Relaxed crystal structures

Li2Cd5O5 (P3m1), relaxed in r2SCAN:
{"group": "P3m1", "cell": {"a": 3.314, "c": 16.303}, "sites": [["O", "1a", 0, 0, 0], ["Cd", "1b", "1/3", "2/3", 0.0846], ["O", "1c", "2/3", "1/3", 0.1679], ["Cd", "1a", 0, 0, 0.2519], ["O", "1b", "1/3", "2/3", 0.3382], ["Li", "1c", "2/3", "1/3", 0.3748], ["Li", "1b", "1/3", "2/3", 0.4587], ["O", "1c", "2/3", "1/3", 0.496], ["Cd", "1a", 0, 0, 0.5817], ["O", "1b", "1/3", "2/3", 0.6659], ["Cd", "1c", "2/3", "1/3", 0.7512], ["Cd", "1c", "2/3", "1/3", 0.9153]]}
